Relaxed structures from a DFT study of interstitial Fe in GaAl7N8 (Cm)

They can include metastable forms and reference structures, such as a clean host or a free molecule. Learned potentials proposed many of the starting structures, and made any amorphous part.

A periodic cell (Al28FeGa4N32, charge +3, atomic moments summing to 1 μB), relaxed in r2SCAN:
65
Lattice="-5.0094 -6.2314 -5.3961 5.0094 -6.2314 5.3961 -5.0098 -6.2314 5.3975" pbc="T T T"
Al -5.072 -7.728 -2.664
N -4.326 -9.347 -1.91
N -4.411 -6.228 -1.802
Al -2.531 -6.214 -1.803
Al -2.359 -9.346 -1.562
N -6.867 -12.349 -0.063
N -1.947 -12.461 0.004
Al -4.965 -12.427 -0.014
N -6.948 -9.346 -0.031
Ga -5.009 -9.347 0.03
Al -4.966 -6.266 -0.014
N -1.947 -6.231 0.004
N -1.936 -3.115 -0.012
N -1.843 -9.346 0.144
Al -7.503 -10.871 0.906
N -4.371 -10.923 0.915
N 0.628 -10.893 0.945
N -4.372 -7.771 0.915
N 0.628 -7.8 0.945
Al -2.532 -4.665 0.887
Al -2.488 -10.918 0.968
Al -2.488 -7.775 0.969
N 0.675 -4.576 0.953
N 0.676 -1.654 0.953
N -6.977 -14.081 2.667
Al -5.004 -14.032 2.699
N -1.925 -14.036 2.672
N -6.911 -10.915 2.692
Al -5.018 -10.905 2.689
Al -0.008 -10.9 2.723
Al -5.018 -7.788 2.689
Al -0.008 -7.793 2.723
N -1.926 -4.657 2.672
Al -0.063 -4.733 2.732
N -1.907 -10.91 2.756
N -1.907 -7.782 2.756
N -4.455 -15.578 3.616
Al -2.534 -15.578 3.58
N -4.415 -12.469 3.56
Al -2.513 -12.493 3.567
N -4.436 -9.347 3.58
Al -2.55 -9.346 3.594
N 0.598 -9.346 3.575
Al 2.5 -9.346 3.58
N -4.415 -6.224 3.56
Al -2.513 -6.2 3.567
N 0.598 -6.234 3.595
Al 2.479 -6.248 3.593
N -1.857 -12.575 5.333
Al -5.08 -9.346 5.318
Ga -5.019 -18.661 5.385
Ga -5.019 -12.495 5.385
Ga 0.008 -9.347 5.403
Al -4.957 -15.578 5.45
N -2.03 -9.347 5.478
Al -2.375 -11.104 6.184
Al -2.375 -7.589 6.184
Al -2.494 -14.053 6.302
N 0.57 -10.947 6.314
Al 2.477 -7.796 6.283
N 0.57 -7.746 6.314
Fe -3.259 -9.347 7.198
N -1.902 -14.009 8.088
Al 0.005 -10.892 8.095
N -1.968 -10.843 8.063

A periodic cell (Al28FeGa4N32, charge +3, atomic moments summing to 2.8 μB), relaxed in r2SCAN:
65
Lattice="-5.0094 -6.2314 -5.3961 5.0094 -6.2314 5.3961 -5.0098 -6.2314 5.3975" pbc="T T T"
Al -4.819 -7.614 -2.647
N -4.45 -9.352 -1.933
Al -2.468 -9.356 -1.822
Al -2.464 -6.209 -1.803
N -4.365 -6.141 -1.753
Al -2.457 -3.131 -1.821
N -6.969 -9.354 0.019
Ga -5.037 -9.352 -0.004
N -1.921 -9.358 -0.023
Al -0.013 -9.35 0.015
N -1.939 -6.256 -0.013
N -1.83 -3.122 0.078
Al -7.506 -10.92 0.916
N -4.387 -10.948 0.863
Al -2.495 -10.908 0.879
N 0.625 -10.875 0.919
N -4.392 -7.76 0.863
Al -2.5 -7.814 0.883
N 0.617 -7.812 0.922
Al -2.592 -4.777 0.856
N 0.549 -4.579 0.945
N 0.625 -1.599 0.911
Fe -0.866 -3.203 1.828
Al -4.979 -10.932 2.64
Al -4.982 -7.783 2.637
N -1.824 -14.112 2.651
N -6.94 -14.017 2.695
Al -5.032 -14.033 2.71
N -6.868 -10.911 2.704
N -1.869 -10.936 2.672
Al 0.025 -10.878 2.691
N -1.872 -7.796 2.674
Al 0.021 -7.841 2.698
N -1.859 -4.673 2.692
Al 0.194 -4.881 2.808
N -4.361 -12.48 3.544
N -4.349 -9.357 3.458
Al -2.454 -9.365 3.528
N -4.376 -6.241 3.541
N -4.454 -15.59 3.603
Al -2.474 -12.459 3.59
N 0.661 -9.361 3.583
Al -2.49 -6.277 3.599
Al 2.561 -6.287 3.604
Al -2.604 -15.602 3.698
N 0.663 -6.36 3.657
Al -4.8 -9.309 5.188
Ga -5.003 -18.673 5.38
Ga -5.02 -12.485 5.375
N -1.925 -12.471 5.39
Al -0.017 -12.455 5.406
N -1.989 -9.356 5.363
Ga -0.021 -9.354 5.389
Al -0.004 -6.262 5.417
N -1.9 -6.234 5.386
N 3.08 -6.236 5.392
Al -2.505 -14.026 6.316
Al -2.481 -10.905 6.291
N 0.575 -10.936 6.33
Al -2.467 -7.786 6.283
N 0.587 -7.78 6.337
Al 2.442 -7.732 6.257
N -1.86 -14.046 8.099
N -1.94 -10.934 8.092
Al -0.024 -10.919 8.106

A periodic cell (Al28FeGa4N32, charge +3, atomic moments summing to 4.6 μB), relaxed in r2SCAN:
65
Lattice="-5.0094 -6.2314 -5.3961 5.0094 -6.2314 5.3961 -5.0098 -6.2314 5.3975" pbc="T T T"
Al -4.779 -7.652 -2.623
N -4.401 -9.357 -1.89
Al -2.456 -9.357 -1.805
Al -2.456 -6.21 -1.805
N -4.358 -6.15 -1.754
Al -2.465 -3.128 -1.836
N -6.957 -9.358 0.028
Ga -5.016 -9.358 -0.001
N -1.907 -9.359 -0.01
Al -0.012 -9.359 0.026
N -1.93 -6.263 -0.016
N -1.86 -3.128 0.037
Al -2.616 -4.801 0.834
N -4.385 -10.954 0.876
Al -7.506 -10.923 0.92
Al -2.495 -10.9 0.887
N 0.627 -10.89 0.92
N -4.384 -7.763 0.876
Al -2.495 -7.817 0.886
N 0.627 -7.827 0.92
N 0.605 -4.625 0.926
N 0.606 -1.628 0.926
Fe -1.038 -3.136 1.79
Al -4.98 -10.933 2.648
Al -4.979 -7.785 2.648
N -1.853 -14.073 2.676
N -6.938 -14.018 2.694
Al -5.035 -14.027 2.712
N -6.869 -10.91 2.702
N -1.869 -10.931 2.675
Al 0.023 -10.886 2.692
N -1.868 -7.787 2.674
Al 0.023 -7.83 2.691
N -1.858 -4.646 2.677
Al 0.25 -4.832 2.776
N -4.367 -12.479 3.545
N -4.347 -9.359 3.468
Al -2.449 -9.359 3.524
N -4.368 -6.239 3.546
N -4.464 -15.59 3.606
Al -2.481 -12.448 3.596
N 0.654 -9.358 3.572
Al -2.482 -6.27 3.596
N 0.653 -6.338 3.644
Al 2.555 -6.278 3.593
Al -2.626 -15.588 3.73
Al -4.748 -9.357 5.213
Ga -5.002 -12.493 5.384
N -1.91 -12.482 5.386
Al -0.016 -12.472 5.403
N -1.99 -9.358 5.361
Ga -0.027 -9.359 5.375
Ga -5.002 -6.225 5.386
N -1.91 -6.235 5.386
Al -0.016 -6.247 5.405
N 3.079 -6.223 5.382
Al 2.397 -7.686 6.232
Al -2.497 -14.026 6.317
Al -2.465 -10.922 6.284
N 0.562 -10.941 6.327
Al -2.466 -7.795 6.286
N 0.565 -7.777 6.327
N -1.859 -14.039 8.099
N -1.933 -10.93 8.091
Al -0.027 -10.923 8.109

A periodic cell (Al28FeGa4N32, charge +1, atomic moments summing to 2.9 μB), relaxed in r2SCAN:
65
Lattice="-5.0094 -6.2314 -5.3961 5.0094 -6.2314 5.3961 -5.0098 -6.2314 5.3975" pbc="T T T"
Al -4.991 -7.767 -2.715
N -4.33 -9.27 -1.813
Al -2.44 -9.323 -1.812
N -4.412 -6.225 -1.816
Al -2.511 -6.224 -1.847
Al -2.439 -3.127 -1.811
N -1.986 -6.226 -0.057
N -6.897 -12.457 0.011
Ga -0.003 -12.457 -0.001
N -1.879 -9.355 -0.015
N -6.959 -9.34 -0.016
Ga -5.018 -9.333 -0.003
Al -4.994 -6.224 -0.014
N -1.879 -3.093 -0.014
Al -7.502 -10.898 0.895
N -4.38 -10.921 0.885
Al -2.488 -10.901 0.883
N 0.628 -10.871 0.908
Al -2.551 -7.852 0.854
N -4.412 -7.752 0.919
N 0.635 -7.824 0.91
Al -2.55 -4.597 0.854
N 0.632 -4.625 0.91
N 0.629 -1.581 0.908
Fe -0.995 -6.224 1.743
N -6.882 -14.006 2.679
Al -4.993 -14.026 2.651
N -1.875 -14.023 2.676
N -6.881 -10.906 2.679
Al -4.991 -10.886 2.651
N -1.874 -10.891 2.674
Al 0.019 -10.914 2.682
Al -5.006 -7.78 2.698
N -1.893 -7.823 2.715
N -1.894 -4.626 2.714
Al 0.113 -7.904 2.755
Al 0.113 -4.546 2.755
N -4.325 -12.456 3.446
N -4.415 -15.566 3.579
Al -2.514 -15.548 3.587
Al -2.43 -12.456 3.551
Al -2.513 -9.366 3.585
N 0.68 -9.411 3.584
N -4.413 -9.346 3.579
N -4.394 -6.225 3.557
N 0.602 -6.225 3.577
Al 2.52 -6.224 3.581
Al -2.529 -6.226 3.658
Ga -4.857 -12.456 5.215
Al -4.988 -15.582 5.386
N -1.9 -12.457 5.374
Al -4.989 -9.331 5.384
N -1.951 -9.343 5.381
Ga -0.009 -9.349 5.392
Al 0.015 -6.225 5.387
N 3.062 -6.225 5.38
Al -2.474 -14.013 6.288
Al -2.475 -10.902 6.288
N 0.597 -10.929 6.316
Al -2.492 -7.784 6.291
N 0.628 -7.761 6.281
Al 2.521 -7.779 6.281
N -1.898 -14.014 8.088
N -1.898 -10.899 8.087
Al 0.003 -10.901 8.095

A periodic cell (Al28FeGa4N32, charge +1, atomic moments summing to 2.9 μB), relaxed in r2SCAN:
65
Lattice="-5.0094 -6.2314 -5.3961 5.0094 -6.2314 5.3961 -5.0098 -6.2314 5.3975" pbc="T T T"
Al -5.041 -7.837 -2.736
N -4.393 -9.364 -1.86
Al -2.45 -6.369 -1.905
N -4.453 -6.29 -1.861
Al -2.396 -3.022 -1.905
Al -2.504 -9.387 -1.828
Fe -3.56 -4.669 -0.914
N -6.988 -9.358 -0.012
Ga -5.038 -9.379 -0.032
N -1.92 -9.368 -0.03
Al -5.08 -6.319 0.006
N -1.983 -6.249 -0.036
N -1.92 -3.137 -0.024
N -4.422 -10.959 0.885
Al -7.539 -10.93 0.867
Al -2.537 -10.923 0.856
N 0.591 -10.899 0.86
N -4.409 -7.801 0.891
Al -2.525 -7.821 0.873
N 0.584 -7.833 0.883
N 0.58 -4.665 0.9
N 0.587 -1.615 0.888
Al -2.417 -4.696 1.021
N -6.891 -14.103 2.635
Al -0.074 -10.921 2.586
Al -4.997 -14.057 2.67
N -1.927 -14.053 2.672
N -6.93 -10.933 2.668
Al -5.019 -10.934 2.661
N -1.944 -10.921 2.654
Al -4.992 -7.79 2.665
N -1.929 -7.808 2.671
Al -0.033 -7.783 2.654
Al 0.019 -4.692 2.699
N -1.875 -4.692 2.757
N -4.413 -12.488 3.522
Al -2.546 -9.369 3.548
N 0.598 -9.328 3.476
N -4.39 -6.252 3.539
N -4.425 -15.602 3.572
Al -2.53 -15.592 3.592
Al -2.517 -12.486 3.553
N -4.455 -9.368 3.559
Al -2.504 -6.263 3.598
N 0.581 -6.255 3.573
Al 2.478 -6.235 3.563
Al -5.026 -15.594 5.362
Ga -5.025 -12.479 5.357
N -1.945 -12.481 5.357
Al -5.012 -9.371 5.367
N -2.002 -9.376 5.353
Ga -0.089 -9.292 5.404
N -1.92 -6.264 5.389
N 3.032 -6.253 5.36
Al -0.015 -6.249 5.37
Al -2.54 -14.027 6.258
N 0.587 -10.975 6.346
Al -2.532 -10.934 6.275
Al -2.538 -7.818 6.26
N 0.605 -7.767 6.292
Al 2.491 -7.808 6.271
N -1.879 -13.97 8.029
N -1.921 -10.93 8.066
Al -0.026 -10.931 8.102
Ga -0.03 -12.493 10.755

A periodic cell (Al28FeGa4N32, atomic moments summing to 2 μB), relaxed in r2SCAN:
65
Lattice="-5.0094 -6.2314 -5.3961 5.0094 -6.2314 5.3961 -5.0098 -6.2314 5.3975" pbc="T T T"
Al -5.032 -7.792 -2.662
N -4.434 -9.352 -1.802
N -4.455 -6.224 -1.774
Al -2.548 -6.198 -1.763
Al -2.48 -3.12 -1.79
Al -2.563 -9.35 -1.745
N -6.936 -12.461 0.029
Al -5.033 -12.468 0.031
N -1.98 -12.479 0.03
Ga -0.039 -12.466 0.022
N -6.991 -9.351 0.035
Ga -5.048 -9.351 0.035
N -1.933 -9.352 0.032
Al -0.024 -9.351 0.025
N -1.98 -6.222 0.03
Ga -0.039 -6.234 0.022
N -1.924 -3.119 0.024
Al -0.012 -3.12 0.016
Al -7.536 -10.912 0.931
N -4.422 -10.94 0.941
Al -2.53 -10.913 0.916
N 0.591 -10.882 0.932
N -4.421 -7.764 0.942
Al -2.529 -7.789 0.915
N 0.592 -7.819 0.932
Al -2.508 -4.671 0.938
N 0.558 -1.589 0.95
N 0.558 -4.65 0.951
N -1.922 -14.028 2.737
N -6.922 -10.903 2.721
Al -5.028 -10.904 2.719
N -1.911 -10.908 2.694
Al -0.021 -10.911 2.703
Al -5.029 -7.798 2.719
N -1.912 -7.794 2.695
Al -0.022 -7.793 2.702
N -1.925 -4.674 2.736
Al -0.026 -4.68 2.735
N -6.911 -13.918 2.792
Al -4.957 -13.944 2.771
N 0.641 -9.351 3.522
N -4.425 -15.583 3.636
Al -2.524 -15.582 3.631
N -4.364 -12.416 3.609
Al -2.48 -12.448 3.623
N -4.45 -9.35 3.605
Al -2.544 -9.351 3.559
N -4.367 -6.283 3.607
Al -2.482 -6.254 3.622
Al 2.46 -6.273 3.634
N 0.554 -6.247 3.622
N -1.99 -9.354 5.292
Ga 0.064 -9.351 5.319
N -1.926 -12.473 5.426
Al -0.024 -12.468 5.427
Al -2.526 -14.021 6.327
N 0.613 -10.96 6.338
Al -2.586 -10.939 6.304
Al -2.586 -7.763 6.306
Al 2.501 -7.798 6.335
N 0.613 -7.742 6.339
Fe -1.263 -9.349 7.196
N -1.914 -14.029 8.118
N -1.906 -11.014 8.185
Al 0.049 -10.987 8.164

A periodic cell (Al28FeGa4N32, atomic moments summing to 2 μB), relaxed in r2SCAN:
65
Lattice="-5.0094 -6.2314 -5.3961 5.0094 -6.2314 5.3961 -5.0098 -6.2314 5.3975" pbc="T T T"
Al -5.015 -7.813 -2.686
Al -7.503 -9.364 -1.806
N -4.399 -9.362 -1.835
Al -2.502 -9.362 -1.844
N -4.385 -6.298 -1.76
Al -2.493 -6.271 -1.786
Al -2.483 -3.131 -1.771
N -1.883 -9.362 -0.124
N -6.92 -12.464 0.027
Al -5.022 -12.474 0.017
Ga -0.023 -12.472 0.018
N -6.981 -9.363 0.009
Ga -5.022 -9.361 0.003
Al -5.026 -6.252 0.019
Ga -0.025 -6.251 0.016
N -1.971 -6.246 0.016
N -1.914 -3.131 0.03
Al -0.016 -3.13 0.028
N -4.439 -10.951 0.941
Al -7.51 -10.921 0.927
Al -2.571 -10.938 0.906
N 0.615 -10.896 0.933
N -4.438 -7.773 0.942
Al -2.57 -7.788 0.909
N 0.614 -7.828 0.931
Al -2.515 -4.688 0.919
N 0.599 -4.66 0.929
N 0.6 -1.601 0.932
Fe -1.25 -9.362 1.808
N -1.899 -14.05 2.711
N -6.908 -14.03 2.682
Al -5.016 -14.035 2.691
N -6.926 -10.928 2.727
Al -5.026 -10.927 2.724
Al -5.023 -7.799 2.726
N -1.898 -4.676 2.708
Al -0.005 -4.678 2.707
N -1.883 -11.026 2.788
Al 0.067 -11 2.767
N -1.882 -7.697 2.788
Al 0.069 -7.724 2.765
N -4.383 -15.594 3.547
N -4.41 -12.491 3.574
Al -2.511 -12.518 3.63
N -4.46 -9.364 3.623
Al -2.581 -9.361 3.63
N 0.63 -9.362 3.585
N -4.409 -6.235 3.575
Al -2.512 -6.205 3.63
N 0.625 -6.194 3.634
Al 2.517 -6.222 3.61
Al -4.938 -15.594 5.312
N -1.915 -12.495 5.423
N -1.979 -9.363 5.411
Ga -0.027 -9.362 5.404
N 3.041 -6.248 5.412
Al -2.5 -14.039 6.326
N 0.601 -10.956 6.316
Al -2.519 -10.932 6.299
Al -2.518 -7.794 6.299
N 0.603 -7.77 6.316
Al 2.496 -7.806 6.316
N -1.914 -14.028 8.125
N -1.898 -10.926 8.078
Al -0.006 -10.923 8.088

A periodic cell (Al28FeGa4N32, charge -1, atomic moments summing to 1 μB), relaxed in r2SCAN:
65
Lattice="-5.0094 -6.2314 -5.3961 5.0094 -6.2314 5.3961 -5.0098 -6.2314 5.3975" pbc="T T T"
Al -4.992 -7.786 -2.706
Al -2.526 -6.233 -1.862
N -4.366 -9.282 -1.766
Al -2.471 -9.346 -1.798
N -4.396 -6.233 -1.834
Al -2.47 -3.12 -1.798
N -1.995 -6.233 -0.067
N -6.894 -12.464 0.027
Al -4.989 -12.465 0.04
N -1.889 -9.351 0.002
Al 0.011 -9.393 0.022
N -6.953 -9.313 0.015
Ga -5.009 -9.294 0.035
Al -4.918 -6.233 -0.012
N -1.888 -3.116 0.002
Al 0.011 -3.071 0.022
Al -7.507 -10.889 0.895
N -4.386 -10.902 0.899
Al -2.497 -10.903 0.883
N 0.628 -10.916 0.915
Al -2.45 -7.795 0.914
Al -2.448 -4.672 0.915
N 0.628 -1.549 0.916
N -4.34 -7.744 0.951
N 0.62 -8.079 1.094
N 0.622 -4.381 1.099
Fe 0.775 -6.228 1.581
Al -5.006 -14.058 2.645
Al -5.006 -10.871 2.646
N -6.897 -14.024 2.685
N -1.879 -14.035 2.674
N -6.896 -10.905 2.685
N -1.879 -10.893 2.674
Al 0.018 -10.911 2.689
Al -4.958 -7.787 2.721
Al -0.073 -7.902 2.824
N -1.941 -7.819 2.751
N -1.942 -4.646 2.752
Al -0.074 -4.561 2.828
N -4.342 -12.465 3.336
Al 2.511 -6.234 3.525
N -4.408 -15.56 3.612
Al -2.522 -15.541 3.621
Al -2.439 -12.464 3.563
N -4.407 -9.369 3.612
Al -2.521 -9.388 3.62
N 0.644 -9.414 3.627
N -4.359 -6.233 3.58
Al -2.478 -6.233 3.629
N 0.591 -6.233 3.684
Ga -5.069 -12.467 5.058
N -1.771 -12.464 5.313
N -1.943 -9.383 5.409
Ga 0.001 -9.403 5.429
N 3.051 -6.233 5.374
Ga 4.997 -6.232 5.389
Al -2.497 -13.943 6.332
Al -2.496 -10.984 6.33
N 0.67 -10.953 6.347
Al -2.498 -7.808 6.291
N 0.623 -7.797 6.295
Al 2.512 -7.795 6.279
N -1.817 -14.056 8.129
N -1.818 -10.874 8.129
Al 0.051 -10.91 8.116

A periodic cell (Al56FeGa8N64, charge +2), relaxed in r2SCAN:
129
Lattice="-10.0192 -6.2314 0.0014 10.0192 -6.2314 -0.0014 -0.0004 -6.2314 10.7936" pbc="T T T"
N -1.897 -9.347 0.002
N -6.931 -6.244 0.009
N 3.088 -6.22 0.008
N -1.841 -3.116 0.039
Al -2.511 -10.888 0.905
N 0.614 -10.883 0.927
Al 2.511 -10.907 0.905
Al -7.503 -7.795 0.913
N -4.407 -7.759 0.926
Al -2.511 -7.806 0.905
N 0.614 -7.811 0.927
Al 2.511 -7.787 0.905
N 5.62 -7.755 0.918
Al 7.482 -7.742 0.874
N -4.399 -4.707 0.92
Al -2.537 -4.721 0.875
Al 2.517 -4.668 0.911
N 5.613 -4.703 0.924
N 0.564 -4.59 0.954
N 0.563 -1.641 0.954
Fe -0.729 -3.116 1.8
Al -5.003 -10.91 2.704
N -1.892 -10.905 2.698
Al 0.006 -10.866 2.703
N 3.132 -10.899 2.693
N -6.924 -7.776 2.707
Al -5.004 -7.784 2.704
N -1.892 -7.79 2.697
Al 0.006 -7.829 2.703
N 3.132 -7.797 2.693
Al 5.018 -7.791 2.699
N 8.18 -7.822 2.681
Al -5.001 -4.671 2.7
N 3.095 -4.688 2.706
N -1.839 -4.641 2.683
Al 0.12 -13.837 2.808
Al 0.12 -4.857 2.808
N 0.576 -3.116 3.496
Al -2.475 -12.455 3.602
Al 2.556 -12.427 3.616
Al -7.484 -9.348 3.59
N -4.42 -9.347 3.594
Al -2.513 -9.347 3.598
N 0.644 -9.347 3.563
Al 2.539 -9.348 3.6
N 5.614 -9.347 3.595
Al 2.556 -6.268 3.616
N -4.363 -6.223 3.554
Al -2.475 -6.24 3.602
N 5.656 -6.24 3.553
N 0.654 -12.36 3.655
Al 7.48 -9.347 3.653
N 0.654 -6.334 3.654
Ga -4.988 -12.463 5.405
N -1.888 -12.466 5.395
N 3.083 -12.465 5.406
Al 0.016 -12.443 5.431
N -6.921 -9.348 5.386
Al -5.003 -9.347 5.397
N -1.945 -9.347 5.392
Ga 0.009 -9.347 5.395
N 3.124 -9.347 5.399
Al 5.024 -9.347 5.406
N 8.071 -9.347 5.411
Ga 10.007 -9.347 5.409
Al 0.016 -6.252 5.431
Ga -4.988 -6.231 5.404
N -1.887 -6.229 5.395
N 3.083 -6.23 5.406
Al -2.492 -14.013 6.315
N 0.624 -13.989 6.31
Al 2.523 -14.024 6.305
Al -7.496 -10.902 6.307
N -4.384 -10.867 6.321
Al -2.494 -10.902 6.302
N 0.638 -10.932 6.316
Al 2.532 -10.902 6.302
N 5.642 -10.872 6.318
Al 7.528 -10.913 6.314
N -4.385 -7.827 6.321
Al -2.494 -7.792 6.302
N 0.638 -7.762 6.316
Al 2.532 -7.792 6.302
N 5.642 -7.821 6.318
N 0.624 -4.705 6.31
Al -4.985 -14.016 8.096
N -1.884 -14.017 8.101
Al 0.014 -14.02 8.099
N 3.123 -14.029 8.099
Al -10.005 -10.906 8.1
N -6.896 -10.897 8.101
Al -4.996 -10.901 8.1
N -1.883 -10.908 8.103
Al 0.014 -10.924 8.064
N 3.14 -10.914 8.091
Al 5.034 -10.909 8.094
N 8.135 -10.909 8.1
Al -4.996 -7.793 8.1
N -1.883 -7.787 8.103
Al 0.014 -7.771 8.064
N 3.14 -7.781 8.091
N 0.658 -9.347 8.876
Al 2.56 -9.348 8.944
Al -2.484 -15.579 8.993
N 0.593 -15.579 8.995
Al 2.497 -15.579 8.987
Al -7.487 -12.461 8.989
N -4.413 -12.458 9.001
Al -2.514 -12.468 8.98
N 0.632 -12.454 8.964
Al 2.532 -12.465 8.988
N 5.606 -12.467 8.999
Al 7.506 -12.458 8.979
N -4.358 -9.347 8.969
Al -2.47 -9.347 8.986
N 5.637 -9.347 8.958
N 0.632 -6.24 8.964
Al 0.134 -9.347 10.582
Al 0.009 -15.578 10.792
N 3.052 -15.579 10.789
Ga 4.997 -15.578 10.786
Al -5.018 -12.471 10.793
N -1.963 -12.479 10.785
Ga -0.024 -12.474 10.784
Al 5.001 -12.454 10.791
Ga 9.995 -12.452 10.782
N 8.056 -12.447 10.784
N 3.027 -9.347 10.778
Ga 5.007 -9.347 10.786

A periodic cell (Al56FeGa8N64, atomic moments summing to 1.9 μB), relaxed in r2SCAN:
129
Lattice="-10.0192 -6.2314 0.0014 10.0192 -6.2314 -0.0014 -0.0004 -6.2314 10.7936" pbc="T T T"
N -1.897 -9.349 0.004
Ga 5.005 -9.348 -0.001
N -6.905 -6.236 0.005
Al -5.004 -6.229 0
N -1.898 -3.117 0
Al 0.008 -3.115 0.005
N 3.057 -3.117 -0.001
Ga -0.006 -0.007 0.002
Al -2.5 -10.905 0.9
N 0.617 -10.892 0.895
Al 2.509 -10.917 0.895
Al -7.506 -7.788 0.908
N -4.403 -7.758 0.918
Al -2.517 -7.793 0.889
N 0.613 -7.806 0.88
Al 2.506 -7.783 0.896
N 5.637 -7.758 0.911
Al 7.524 -7.795 0.899
N -4.381 -4.706 0.914
Al -2.495 -4.67 0.9
Al 2.51 -4.674 0.899
N 5.63 -4.707 0.916
N 0.617 -4.636 0.917
N 0.618 -1.594 0.925
Al -0.06 -7.804 2.619
N 3.161 -10.958 2.671
Al -4.99 -10.9 2.694
N -1.899 -10.907 2.696
Al 0.004 -10.933 2.662
N -6.901 -7.789 2.701
Al -5.004 -7.789 2.701
N -1.93 -7.797 2.682
N 3.153 -7.776 2.67
Al 5.039 -7.784 2.687
N 8.122 -7.795 2.696
Al -4.975 -4.693 2.691
N -1.901 -4.669 2.698
Al 0.003 -4.658 2.692
N 3.138 -4.652 2.682
Al 0.004 -1.564 2.697
N 0.704 -9.414 3.365
Al 2.617 -9.403 3.529
Al -2.482 -12.465 3.594
N 0.593 -12.475 3.591
Al 2.501 -12.473 3.589
Al -2.522 -9.352 3.585
N 5.605 -9.351 3.591
Al -7.493 -9.342 3.596
N -4.417 -9.348 3.598
Al 7.509 -9.347 3.59
N -4.373 -6.239 3.564
Al -2.485 -6.234 3.598
N 0.61 -6.176 3.563
Al 2.555 -6.191 3.562
N 5.645 -6.228 3.556
N 0.629 -3.109 3.555
Fe 1.112 -7.91 4.566
Ga -0.004 -15.562 5.389
Ga -5.001 -12.458 5.393
N -1.907 -12.462 5.4
Al 0.002 -12.473 5.391
N 3.048 -12.459 5.393
Ga 5.004 -12.457 5.394
N -2.028 -9.367 5.41
N 3.122 -9.353 5.401
N -6.914 -9.342 5.399
Al -5.008 -9.347 5.4
Al 5.024 -9.348 5.398
N 8.057 -9.345 5.392
N -1.937 -6.219 5.411
N 3.076 -6.215 5.394
Ga -0.128 -9.434 5.453
Al -0.061 -6.17 5.451
Al -2.5 -14.018 6.304
N 0.612 -13.982 6.318
Al 2.506 -14.02 6.301
N 0.603 -10.96 6.334
Al -7.518 -10.896 6.304
N -4.41 -10.875 6.33
Al -2.535 -10.93 6.322
Al 2.504 -10.894 6.299
N 5.62 -10.869 6.323
Al 7.504 -10.896 6.314
N -4.41 -7.817 6.323
Al -2.521 -7.779 6.317
N 5.625 -7.82 6.323
N 0.608 -4.664 6.327
Al 2.594 -7.769 6.391
N 0.687 -7.621 6.478
Al -4.973 -14.023 8.119
N -1.901 -14.017 8.098
Al 0.002 -14.017 8.095
N 3.104 -14.024 8.097
Al 5.003 -14.023 8.099
Al -10.011 -10.907 8.108
N -6.916 -10.903 8.102
Al -5.019 -10.906 8.105
N -1.9 -10.907 8.102
Al -0.001 -10.905 8.112
N 3.107 -10.898 8.096
Al 5.007 -10.9 8.098
N 8.125 -10.913 8.099
N -1.908 -7.786 8.107
Al -0.003 -7.772 8.146
N 3.163 -7.794 8.155
N 0.624 -12.46 8.949
Al -2.476 -15.585 8.998
N 0.59 -15.573 8.99
Al 2.491 -15.579 8.99
Al -7.5 -12.461 9.008
N -4.405 -12.456 8.998
Al -2.508 -12.46 8.994
Al 2.519 -12.46 8.989
N 5.595 -12.462 8.99
Al 7.498 -12.462 8.991
N 5.651 -9.355 8.96
N -4.392 -9.348 8.957
Al -2.497 -9.347 8.997
N 0.594 -9.348 9.007
Al 2.498 -9.349 8.999
N 0.627 -6.22 8.987
Al 0.011 -15.584 10.788
N 3.051 -15.581 10.79
N -1.955 -12.463 10.79
Ga -0.002 -12.451 10.778
N 3.108 -12.459 10.788
Al 5.015 -12.463 10.791
N 8.06 -12.466 10.789
Ga 5.006 -9.351 10.789
